Relaxed crystal structures

ZnCrO4 (I-4), relaxed in r2SCAN+rVV10:
{"group": "I-4", "cell": {"a": 4.826, "c": 8.319}, "sites": [["Cr", "2a", 0, 0, 0], ["Zn", "2c", 0, 0.5, 0.25], ["O", "8g", 0.1635, 0.2258, 0.1129]]}

Mg3CrN4 (P-43m), relaxed in r2SCAN+rVV10:
{"group": "P-43m", "cell": {"a": 4.564}, "sites": [["Cr", "1a", 0, 0, 0], ["Mg", "3c", 0, 0.5, 0.5], ["N", "4e", 0.2204, 0.2204, 0.2204]]}

Mg3CrN4 (I-42m), relaxed in r2SCAN+rVV10:
{"group": "I-42m", "cell": {"a": 4.62, "c": 8.937}, "sites": [["Cr", "2a", 0, 0, 0], ["Mg", "2b", 0, 0, 0.5], ["Mg", "4d", 0, 0.5, 0.25], ["N", "8i", 0.2177, 0.2177, 0.1117]]}

Mg2ZnCrN4 (I-42m), relaxed in r2SCAN+rVV10:
{"group": "I-42m", "cell": {"a": 4.551, "c": 8.993}, "sites": [["Cr", "2a", 0, 0, 0], ["Zn", "2b", 0, 0, 0.5], ["Mg", "4d", 0, 0.5, 0.25], ["N", "8i", 0.2214, 0.2214, 0.1106]]}

Ca2MgCrN4 (I-4), relaxed in r2SCAN+rVV10:
{"group": "I-4", "cell": {"a": 5.49, "c": 7.058}, "sites": [["Cr", "2a", 0, 0, 0], ["Ca", "2b", 0, 0, 0.5], ["Mg", "2c", 0, 0.5, 0.25], ["Ca", "2d", 0, 0.5, 0.75], ["N", "8g", 0.1705, 0.2095, 0.1293]]}

Mg4CrN4Se (I-4), relaxed in r2SCAN+rVV10:
{"group": "I-4", "cell": {"a": 7.622, "c": 4.724}, "sites": [["Cr", "2a", 0, 0, 0], ["Se", "2c", 0, 0.5, 0.25], ["Mg", "8g", 0.2386, 0.3758, 0.9457], ["N", "8g", 0.1657, 0.9127, 0.2132]]}

Zn4CrON4 (I-4), relaxed in r2SCAN+rVV10:
{"group": "I-4", "cell": {"a": 7.044, "c": 4.526}, "sites": [["Cr", "2a", 0, 0, 0], ["O", "2c", 0, 0.5, 0.25], ["Zn", "8g", 0.2052, 0.3977, 1.002], ["N", "8g", 0.1833, 0.9131, 0.2204]]}

Zn4CrN4S (I-4), relaxed in r2SCAN+rVV10:
{"group": "I-4", "cell": {"a": 7.339, "c": 4.598}, "sites": [["Cr", "2a", 0, 0, 0], ["S", "2c", 0, 0.5, 0.25], ["Zn", "8g", 0.2258, 0.3828, 0.9652], ["N", "8g", 0.1748, 0.9136, 0.2194]]}

MgZn2CrN4 (I-42m), relaxed in r2SCAN:
{"group": "I-42m", "cell": {"a": 4.591, "c": 8.696}, "sites": [["Cr", "2a", 0, 0, 0], ["Mg", "2b", 0, 0, 0.5], ["Zn", "4d", 0, 0.5, 0.25], ["N", "8i", 0.2191, 0.2191, 0.1154]]}

CdZn3CrON4 (P1), relaxed in r2SCAN+rVV10:
{"group": "P1", "cell": {"a": 5.647, "b": 5.519, "c": 4.637, "alpha": 64.69, "beta": 66.01, "gamma": 81.51}, "sites": [["Cr", "1a", 0, 0, 0], ["O", "1a", 0.4953, 0.5285, 0.7707], ["Cd", "1a", 0.6011, 0.2014, 0.6001], ["Zn", "1a", 0.3906, 0.809, 0.4058], ["Zn", "1a", 0.1878, 0.4111, 0.2026], ["Zn", "1a", 0.8148, 0.6156, 0.7848], ["N", "1a", 0.0988, 0.7364, 0.3087], ["N", "1a", 0.9283, 0.2802, 0.0961], ["N", "1a", 0.7297, 0.8838, 0.9999], ["N", "1a", 0.2444, 0.0926, 0.5902]]}

Mg2Zn2CrN4S (C2), relaxed in r2SCAN:
{"group": "C2", "cell": {"a": 10.773, "b": 4.681, "c": 7.497, "beta": 136.72}, "sites": [["Cr", "2a", 0, 0, 0], ["S", "2b", 0, 0.776, 0.5], ["Mg", "4c", 0.3839, 0.962, 0.1552], ["Zn", "4c", 0.771, 0.0362, 0.3901], ["N", "4c", 0.9094, 0.219, 0.738], ["N", "4c", 0.8289, 0.7879, 0.9119]]}

Hg3CrO6 (R3m), relaxed in r2SCAN+rVV10:
{"group": "R3m", "cell": {"a": 6.942, "c": 10.873}, "sites": [["Hg", "9b", 0.4985, 0.5015, 0], ["Cr", "3a", 0, 0, 0.9348], ["O", "3a", 0, 0, 0.0818], ["O", "9b", 0.13, 0.87, 0.8828], ["O", "3a", 0, 0, 0.3813], ["O", "3a", 0, 0, 0.6341]]}
